Relaxed structures from a DFT study of these cases:
- HfCl4 adsorbed on a full inhibitor layer of acetic acid (bound by AcOH + OH* → C2H3O2* + H2O; 5.7 per nm²) on wurtzite CoO(0001) with 5.7 bridging OH per nm² (a model of cobalt's native oxide)
- the reaction [C2H3O2]* + HfCl4 → Cl* + [C2H3O2]HfCl3* at a full inhibitor layer of acetic acid (bound by AcOH + OH* → C2H3O2* + H2O; 5.7 per nm²) on wurtzite CoO(0001) with 5.7 bridging OH per nm² (a model of cobalt's native oxide)
- the reaction HfCl4 → HfCl3* + Cl* at a full inhibitor layer of acetic acid (bound by AcOH + OH* → C2H3O2* + H2O; 5.7 per nm²) on wurtzite CoO(0001) with 5.7 bridging OH per nm² (a model of cobalt's native oxide)
- HfCl4 adsorbed on a full inhibitor layer of acetic acid (bound by AcOH + OH* → C2H3O2* + H2O; 5.7 per nm²), less one molecule per cell, on wurtzite CoO(0001) with 5.7 bridging OH per nm² (a model of cobalt's native oxide)
- the reaction HfCl4 → HfCl3* + Cl* at a full inhibitor layer of acetic acid (bound by AcOH + OH* → C2H3O2* + H2O; 5.7 per nm²), less one molecule per cell, on wurtzite CoO(0001) with 5.7 bridging OH per nm² (a model of cobalt's native oxide)
- the reaction O-H* + HfCl4 → O-HfCl3* + HCl at a full inhibitor layer of acetic acid (bound by AcOH + OH* → C2H3O2* + H2O; 5.7 per nm²), less one molecule per cell, on wurtzite CoO(0001) with 5.7 bridging OH per nm² (a model of cobalt's native oxide)
- the reaction [C2H3O2]* + HfCl4 → Cl* + [C2H3O2]HfCl3* at a full inhibitor layer of acetic acid (bound by AcOH + OH* → C2H3O2* + H2O; 5.7 per nm²), less one molecule per cell, on wurtzite CoO(0001) with 5.7 bridging OH per nm² (a model of cobalt's native oxide)

They can include metastable forms and reference structures, such as a clean host or a free molecule. Learned potentials proposed many of the starting structures, and made any amorphous part.

A slab (C14Co48H30O63), relaxed in r2SCAN+rVV10 with the first 40 atoms held:
155
Lattice="12.7368 0 0 -6.3684 11.0304 0 0 0 25" pbc="T T F"
H 1.754 0.906 6.001
H 8.122 0.905 6.001
H 0.161 3.662 6
H 6.529 3.664 6.001
H -1.429 6.42 6.001
H 4.937 6.42 6.001
H -3.023 9.176 6.001
H 3.343 9.177 6.001
O 1.616 0.841 6.953
O 7.983 0.842 6.953
O 4.662 0.851 7.036
O 11.029 0.853 7.035
O 0.023 3.599 6.952
O 3.07 3.609 7.035
O 6.391 3.6 6.953
O 9.437 3.61 7.036
O -1.568 6.356 6.953
O 1.477 6.366 7.035
O 4.799 6.357 6.953
O 7.845 6.368 7.035
O -3.161 9.113 6.953
O -0.115 9.124 7.035
O 3.206 9.114 6.953
O 6.253 9.125 7.036
Co -0.131 1.685 7.573
Co 6.237 1.686 7.574
Co -1.722 4.443 7.574
Co 4.645 4.444 7.574
Co -3.314 7.199 7.574
Co 3.053 7.201 7.574
Co -4.906 9.958 7.574
Co 1.461 9.959 7.574
Co 3.227 1.888 7.74
Co 9.595 1.89 7.74
Co 1.635 4.645 7.739
Co 8.002 4.647 7.74
Co 0.044 7.403 7.741
Co 6.411 7.405 7.739
Co -1.549 10.16 7.74
Co 4.818 10.162 7.739
O -0.059 1.844 9.537
O 6.339 1.78 9.52
O -1.676 4.596 9.534
O 4.721 4.61 9.536
O 3.123 7.344 9.539
O -3.241 7.361 9.53
O -4.756 10.147 9.521
O 1.594 10.096 9.515
O 9.538 1.849 9.695
O 3.184 1.852 9.696
O 1.578 4.563 9.698
O 7.895 4.587 9.668
O -0.022 7.315 9.675
O 6.289 7.354 9.676
O -1.632 10.08 9.682
O 4.768 10.147 9.681
Co 1.536 0.946 10.211
Co 7.925 0.885 10.217
Co 6.28 3.624 10.173
Co -0.089 3.681 10.201
Co -1.672 6.428 10.21
Co 0.009 9.188 10.239
Co 3.164 9.176 10.209
Co 6.396 9.231 10.234
Co 4.773 0.901 10.323
Co 9.492 3.7 10.34
Co 1.575 6.418 10.337
Co 4.681 6.42 10.266
Co 7.913 6.449 10.269
Co -3.243 9.165 10.281
Co 11.13 0.952 10.378
Co 3.192 3.691 10.377
O 6.298 3.435 12.078
O -0.105 3.702 12.15
O 3.296 9.158 12.147
O 7.995 0.77 12.154
O 1.528 0.971 12.157
O -1.605 6.436 12.152
O 4.687 6.407 12.232
O 7.866 6.445 12.208
O -3.198 9.088 12.245
O 0.049 9.194 12.177
O 6.457 9.26 12.17
O 4.726 0.837 12.283
O 9.387 3.726 12.301
O 1.534 6.397 12.306
O 11.078 0.952 12.36
O 3.241 3.706 12.363
Co 6.407 1.669 12.828
Co -1.678 4.62 12.82
Co 6.275 7.415 12.791
Co 1.691 9.997 12.842
Co -4.701 10.178 12.845
Co 3.147 1.819 12.884
Co -0.028 1.896 12.887
Co 9.435 1.861 12.911
Co 1.535 4.528 12.865
Co 4.907 4.579 12.914
Co 7.729 4.593 12.868
Co -3.221 7.25 12.877
Co -0.048 7.378 12.876
Co 3.136 7.366 12.888
Co -1.576 10.013 12.863
Co 4.849 10.1 12.874
O 6.339 4.881 14.225
O 6.735 1.559 14.743
O -1.998 4.797 14.744
O -3.33 6.615 14.739
O 6.179 7.772 14.723
O 3.029 1.394 14.786
O 8.957 1.932 14.808
O 0.061 2.281 14.799
O 1.225 4.212 14.761
H 6.351 5.67 14.783
O -0.389 7.64 14.789
O 2.885 7.701 14.799
O -1.515 9.593 14.774
O 1.894 9.726 14.771
O 5.167 9.784 14.79
O -4.468 10.472 14.763
C 2.484 0.402 15.346
C 7.838 1.687 15.346
C 0.553 3.313 15.342
C -2.789 5.612 15.295
C -1.015 8.587 15.348
C 5.784 8.82 15.32
C 2.422 8.735 15.357
C 9.599 5.34 16.733
C 2.505 0.363 16.848
C 7.798 1.545 16.842
C 0.352 3.481 16.822
H 9.179 4.334 16.797
C -1.225 8.491 16.835
C 6.084 8.89 16.791
C 2.509 8.821 16.855
H 7.159 8.766 16.923
H 0.168 4.531 17.042
H -2.271 8.221 17.003
H 7.405 0.556 17.078
H 8.888 6.069 17.111
H 3.197 9.629 17.109
H 1.494 0.566 17.209
H 3.192 1.106 17.244
H -0.469 2.858 17.171
H 5.762 9.839 17.212
H -3.585 10.396 17.185
H 8.787 1.666 17.276
H 7.104 2.279 17.255
H 1.273 3.191 17.332
H -2.229 5.348 17.336
H -0.586 7.73 17.275
H 2.862 7.886 17.284
H 5.587 8.062 17.3
H 1.535 9.082 17.267
H -1.057 9.462 17.301

A slab (C14Co48H30O63), relaxed in r2SCAN+rVV10 with the first 40 atoms held:
155
Lattice="12.7368 0 0 -6.3684 11.0304 0 0 0 25" pbc="T T F"
H 1.754 0.906 6.001
H 8.122 0.905 6.001
H 0.161 3.662 6
H 6.529 3.664 6.001
H -1.429 6.42 6.001
H 4.937 6.42 6.001
H -3.023 9.176 6.001
H 3.343 9.177 6.001
O 1.616 0.841 6.953
O 7.983 0.842 6.953
O 4.662 0.851 7.036
O 11.029 0.853 7.035
O 0.023 3.599 6.952
O 3.07 3.609 7.035
O 6.391 3.6 6.953
O 9.437 3.61 7.036
O -1.568 6.356 6.953
O 1.477 6.366 7.035
O 4.799 6.357 6.953
O 7.845 6.368 7.035
O -3.161 9.113 6.953
O -0.115 9.124 7.035
O 3.206 9.114 6.953
O 6.253 9.125 7.036
Co -0.131 1.685 7.573
Co 6.237 1.686 7.574
Co -1.722 4.443 7.574
Co 4.645 4.444 7.574
Co -3.314 7.199 7.574
Co 3.053 7.201 7.574
Co -4.906 9.958 7.574
Co 1.461 9.959 7.574
Co 3.227 1.888 7.74
Co 9.595 1.89 7.74
Co 1.635 4.645 7.739
Co 8.002 4.647 7.74
Co 0.044 7.403 7.741
Co 6.411 7.405 7.739
Co -1.549 10.16 7.74
Co 4.818 10.162 7.739
O -0.056 1.841 9.537
O 6.341 1.777 9.519
O -1.672 4.592 9.535
O 4.724 4.608 9.536
O 3.126 7.342 9.54
O -3.239 7.356 9.531
O -4.754 10.142 9.522
O 1.596 10.093 9.514
O 3.183 1.849 9.696
O 9.541 1.846 9.695
O 1.582 4.561 9.698
O 7.897 4.584 9.668
O -0.021 7.312 9.674
O 6.291 7.35 9.677
O -1.63 10.076 9.683
O 4.77 10.146 9.681
Co 1.537 0.94 10.212
Co 7.927 0.883 10.214
Co 6.283 3.62 10.173
Co -0.085 3.677 10.2
Co -1.67 6.423 10.211
Co 0.012 9.185 10.237
Co 3.167 9.174 10.209
Co 6.397 9.228 10.234
Co 4.774 0.898 10.32
Co 9.494 3.697 10.34
Co 1.577 6.416 10.337
Co 4.683 6.418 10.266
Co 7.916 6.446 10.27
Co -3.241 9.161 10.282
Co 11.133 0.951 10.381
Co 3.196 3.688 10.377
O 6.298 3.431 12.076
O -0.102 3.698 12.149
O 3.296 9.156 12.147
O 7.995 0.771 12.151
O 1.527 0.965 12.158
O -1.604 6.434 12.152
O 4.684 6.403 12.234
O 7.867 6.442 12.21
O -3.199 9.081 12.246
O 0.051 9.191 12.175
O 6.457 9.255 12.17
O 4.726 0.832 12.279
O 9.388 3.723 12.301
O 1.536 6.397 12.305
O 11.08 0.951 12.363
O 3.243 3.701 12.362
Co 6.406 1.666 12.825
Co -1.675 4.615 12.815
Co 6.272 7.411 12.79
Co 1.691 9.999 12.839
Co -4.701 10.172 12.845
Co 3.148 1.813 12.883
Co -0.026 1.894 12.892
Co 9.434 1.859 12.913
Co 1.537 4.527 12.863
Co 4.905 4.576 12.915
Co 7.73 4.59 12.87
Co -3.22 7.244 12.882
Co -0.049 7.375 12.876
Co 3.134 7.368 12.89
Co -1.576 10.008 12.859
Co 4.849 10.099 12.873
O 6.338 4.877 14.226
O 6.729 1.55 14.74
O -1.974 4.794 14.741
O -3.313 6.606 14.747
O 6.189 7.768 14.722
O 3.042 1.382 14.784
O 8.948 1.942 14.807
O 0.085 2.281 14.803
O 1.242 4.217 14.762
H 6.35 5.671 14.776
O -0.38 7.648 14.79
O 2.887 7.709 14.802
O -1.505 9.601 14.771
O 1.901 9.736 14.767
O 5.179 9.78 14.786
O -4.455 10.461 14.762
C 2.509 0.384 15.344
C 7.829 1.694 15.344
C 0.582 3.311 15.346
C -2.759 5.609 15.299
C -0.997 8.6 15.348
C 5.802 8.82 15.316
C 2.421 8.743 15.356
C 2.557 0.335 16.845
C 7.785 1.6 16.844
C 0.405 3.468 16.83
C -3.066 5.354 16.75
C -1.188 8.521 16.839
C 6.109 8.897 16.785
H 9.411 4.302 16.875
H 7.167 8.68 16.929
C 2.506 8.83 16.854
H -2.223 8.226 17.024
H 7.151 0.763 17.134
H 0.178 4.509 17.054
H 8.863 5.994 17.099
H 3.274 9.565 17.102
H 1.581 0.645 17.227
H 3.322 1.006 17.226
H 7.322 2.511 17.232
H -0.379 2.811 17.198
H 5.867 9.88 17.182
H -3.632 10.345 17.178
H 8.784 1.493 17.258
H 1.35 3.225 17.319
H -2.168 5.54 17.342
H -0.523 7.783 17.282
H 2.764 7.868 17.289
H 5.536 8.13 17.31
H 1.564 9.196 17.261
H -1.039 9.502 17.289

A slab (C14Cl3Co48H29HfO63), relaxed in r2SCAN+rVV10 with the first 40 atoms held:
158
Lattice="12.7368 0 0 -6.3684 11.0304 0 0 0 27.5" pbc="T T F"
H 1.754 0.906 6
H 8.122 0.905 6.001
H 0.161 3.662 6
H 6.529 3.664 6.001
H -1.429 6.42 6.001
H 4.937 6.42 6
H -3.023 9.176 6.001
H 3.343 9.177 6.001
O 1.616 0.841 6.953
O 7.983 0.842 6.953
O 4.662 0.851 7.036
O 11.029 0.853 7.035
O 0.023 3.599 6.952
O 3.07 3.609 7.035
O 6.391 3.6 6.953
O 9.437 3.61 7.036
O -1.568 6.356 6.953
O 1.477 6.366 7.035
O 4.799 6.357 6.953
O 7.845 6.368 7.035
O -3.161 9.113 6.953
O -0.115 9.124 7.035
O 3.206 9.114 6.953
O 6.253 9.125 7.036
Co -0.131 1.685 7.573
Co 6.237 1.686 7.574
Co -1.722 4.443 7.574
Co 4.645 4.444 7.574
Co -3.314 7.199 7.574
Co 3.053 7.201 7.574
Co -4.906 9.958 7.574
Co 1.461 9.959 7.574
Co 3.227 1.888 7.74
Co 9.595 1.89 7.74
Co 1.635 4.645 7.739
Co 8.002 4.647 7.74
Co 0.044 7.403 7.741
Co 6.411 7.405 7.739
Co -1.549 10.16 7.74
Co 4.818 10.162 7.739
O -0.03 1.84 9.523
O 6.339 1.808 9.53
O -1.667 4.588 9.535
O 4.737 4.599 9.546
O 3.112 7.339 9.534
O -3.248 7.36 9.528
O -4.765 10.122 9.533
O 1.568 10.107 9.511
O 3.179 1.849 9.696
O 9.525 1.846 9.69
O 1.608 4.571 9.696
O 7.886 4.597 9.675
O -0.043 7.319 9.669
O 6.28 7.345 9.666
O -1.649 10.088 9.69
O 4.779 10.138 9.684
Co 1.545 0.923 10.22
Co 7.911 0.89 10.228
Co 6.289 3.632 10.236
Co -0.059 3.678 10.168
Co -1.685 6.426 10.21
Co -0.009 9.188 10.243
Co 3.145 9.183 10.166
Co 4.775 0.914 10.324
Co 11.139 0.966 10.331
Co 9.486 3.701 10.322
Co 1.553 6.426 10.332
Co 4.677 6.42 10.25
Co 7.904 6.463 10.278
Co -3.247 9.152 10.307
Co 6.396 9.201 10.265
Co 3.206 3.682 10.392
O -0.053 3.671 12.108
O -1.64 6.416 12.148
O 3.244 9.167 12.102
O 7.988 0.764 12.161
O 1.551 0.928 12.163
O 6.329 3.491 12.171
O 4.666 6.443 12.212
O 7.856 6.504 12.205
O 0.025 9.179 12.178
O 6.439 9.178 12.208
O 4.771 0.881 12.286
O 11.121 0.993 12.3
O 9.361 3.705 12.286
O 1.46 6.403 12.293
O -3.199 9.041 12.278
O 3.272 3.689 12.38
Co -1.665 4.558 12.692
Co 4.824 10.127 12.705
Co 1.555 4.533 12.849
Co 3.085 7.368 12.809
Co -1.593 10.041 12.821
Co 6.443 1.698 12.898
Co 3.159 1.792 12.915
Co 9.457 1.844 12.888
Co 0.016 1.893 12.907
Co 4.906 4.633 12.894
Co 7.768 4.656 12.898
Co -3.233 7.2 12.945
Co -0.116 7.376 12.914
Co 1.662 9.992 12.864
Co -4.716 10.131 12.854
Co 6.25 7.375 12.962
O 6.346 5.387 14.144
O -1.715 4.723 14.618
O 4.931 9.939 14.633
O 1.364 4.2 14.744
O -3.427 6.168 14.721
O 2.749 7.552 14.707
O -1.574 9.728 14.737
O 3.029 1.285 14.793
O 6.857 1.456 14.787
O 9.095 1.709 14.788
O 0.193 2.274 14.812
O -0.662 7.671 14.792
O 1.703 9.538 14.774
O -4.572 10.427 14.768
O 5.883 7.945 14.973
C 7.991 1.426 15.347
C -2.509 5.445 15.268
C 2.131 8.474 15.311
C -1.188 8.691 15.341
C 2.438 0.319 15.355
C 0.751 3.276 15.35
C 5.368 9.065 15.399
Hf 6.493 6.032 15.97
C 8.063 0.985 16.778
C 0.732 3.374 16.848
C -2.313 5.412 16.75
C 1.893 8.253 16.776
C -1.438 8.664 16.819
H 2.068 10.992 16.774
C 2.461 0.269 16.854
Cl 7.444 4.087 16.91
Cl 4.378 5.746 16.921
H -1.302 5.775 16.937
H 1.424 7.276 16.897
C 5.283 9.358 16.861
H -2.49 8.404 16.969
H 4.514 10.111 17.018
H -2.355 4.374 17.076
H 0.533 4.403 17.142
H 1.54 0.731 17.218
H 3.308 0.827 17.246
H 7.083 1.017 17.246
H 1.729 3.124 17.216
H 1.271 9.032 17.206
H -1.277 9.656 17.236
H 6.248 9.766 17.168
H -3.898 10.267 17.196
H 8.771 1.605 17.324
H -0.004 2.7 17.28
H -3.036 6.007 17.293
H -0.827 7.925 17.326
H 2.847 8.204 17.298
Cl 7.783 7.514 17.389
H 5.106 8.469 17.461

A slab (C14Co48H30O63), relaxed in r2SCAN+rVV10 with the first 40 atoms held:
155
Lattice="12.7368 0 0 -6.3684 11.0304 0 0 0 25" pbc="T T F"
H 1.754 0.906 6.001
H 8.122 0.905 6.001
H 0.161 3.662 6
H 6.529 3.664 6.001
H -1.429 6.42 6.001
H 4.937 6.42 6.001
H -3.023 9.176 6.001
H 3.343 9.177 6.001
O 1.616 0.841 6.953
O 7.983 0.842 6.953
O 4.662 0.851 7.036
O 11.029 0.853 7.035
O 0.023 3.599 6.952
O 3.07 3.609 7.035
O 6.391 3.6 6.953
O 9.437 3.61 7.036
O -1.568 6.356 6.953
O 1.477 6.366 7.035
O 4.799 6.357 6.953
O 7.845 6.368 7.035
O -3.161 9.113 6.953
O -0.115 9.124 7.035
O 3.206 9.114 6.953
O 6.253 9.125 7.036
Co -0.131 1.685 7.573
Co 6.237 1.686 7.574
Co -1.722 4.443 7.574
Co 4.645 4.444 7.574
Co -3.314 7.199 7.574
Co 3.053 7.201 7.574
Co -4.906 9.958 7.574
Co 1.461 9.959 7.574
Co 3.227 1.888 7.74
Co 9.595 1.89 7.74
Co 1.635 4.645 7.739
Co 8.002 4.647 7.74
Co 0.044 7.403 7.741
Co 6.411 7.405 7.739
Co -1.549 10.16 7.74
Co 4.818 10.162 7.739
O -0.057 1.843 9.537
O 6.341 1.778 9.52
O -1.674 4.593 9.535
O 4.723 4.609 9.536
O 3.125 7.344 9.539
O -3.24 7.358 9.531
O -4.755 10.144 9.522
O 1.595 10.094 9.514
O 9.54 1.847 9.695
O 3.184 1.85 9.696
O 1.581 4.562 9.698
O 7.897 4.585 9.668
O -0.023 7.314 9.674
O 6.29 7.352 9.677
O -1.63 10.078 9.683
O 4.77 10.147 9.681
Co 1.537 0.943 10.212
Co 7.927 0.884 10.215
Co 6.282 3.621 10.173
Co -0.087 3.679 10.202
Co -1.671 6.425 10.211
Co 0.011 9.186 10.238
Co 3.166 9.176 10.208
Co 6.397 9.23 10.234
Co 4.774 0.899 10.322
Co 9.493 3.698 10.341
Co 1.575 6.417 10.334
Co 4.683 6.419 10.265
Co 7.915 6.447 10.269
Co -3.242 9.163 10.282
Co 11.132 0.952 10.381
Co 3.195 3.689 10.377
O 6.297 3.432 12.077
O 3.295 9.158 12.147
O 7.996 0.769 12.153
O 1.526 0.967 12.158
O -0.105 3.7 12.151
O -1.606 6.434 12.152
O 4.685 6.404 12.231
O 7.866 6.443 12.208
O -3.199 9.085 12.245
O 0.05 9.192 12.176
O 6.457 9.257 12.171
O 4.726 0.833 12.281
O 9.387 3.723 12.303
O 1.534 6.397 12.302
O 11.08 0.952 12.362
O 3.241 3.703 12.362
Co 6.407 1.666 12.826
Co -1.679 4.617 12.82
Co 6.272 7.412 12.789
Co 1.691 9.998 12.843
Co -4.701 10.175 12.845
Co 3.148 1.815 12.884
Co -0.026 1.896 12.892
Co 9.434 1.858 12.913
Co 1.535 4.529 12.863
Co 4.905 4.577 12.916
Co 7.728 4.592 12.869
Co -3.222 7.247 12.878
Co -0.05 7.375 12.874
Co 3.133 7.367 12.884
Co -1.576 10.01 12.862
Co 4.849 10.1 12.873
O 6.337 4.88 14.225
O 6.733 1.553 14.742
O -1.987 4.799 14.745
O -3.32 6.616 14.743
O 6.183 7.767 14.721
O 3.037 1.389 14.785
O 8.954 1.934 14.809
O 0.08 2.286 14.803
O 1.234 4.224 14.762
H 6.349 5.675 14.774
O -0.383 7.643 14.787
O 2.886 7.698 14.796
O -1.509 9.596 14.773
O 1.9 9.725 14.771
O 5.171 9.778 14.786
O -4.46 10.467 14.762
C 2.5 0.392 15.344
C 7.834 1.689 15.345
C 0.573 3.318 15.345
C -2.775 5.615 15.298
C -1.007 8.59 15.347
C 5.79 8.816 15.317
C 2.418 8.729 15.356
C 9.625 5.348 16.74
C 2.54 0.344 16.846
C 7.789 1.567 16.843
C 0.39 3.477 16.828
H 9.21 4.341 16.814
C -1.211 8.499 16.835
C 6.091 8.89 16.787
H 7.162 8.739 16.923
C 2.495 8.803 16.855
H -2.255 8.224 17.008
H 7.314 0.62 17.1
H 0.214 4.526 17.059
H 8.915 6.076 17.122
H 3.219 9.578 17.117
H 1.546 0.599 17.222
H 3.268 1.051 17.235
H 7.162 2.365 17.244
H -0.427 2.854 17.184
H 5.792 9.85 17.2
H -3.598 10.363 17.177
H 8.787 1.618 17.272
H 1.317 3.179 17.324
H -2.197 5.363 17.335
H -0.567 7.741 17.276
H 2.802 7.851 17.28
H 5.572 8.08 17.303
H 1.532 9.109 17.261
H -1.045 9.471 17.298
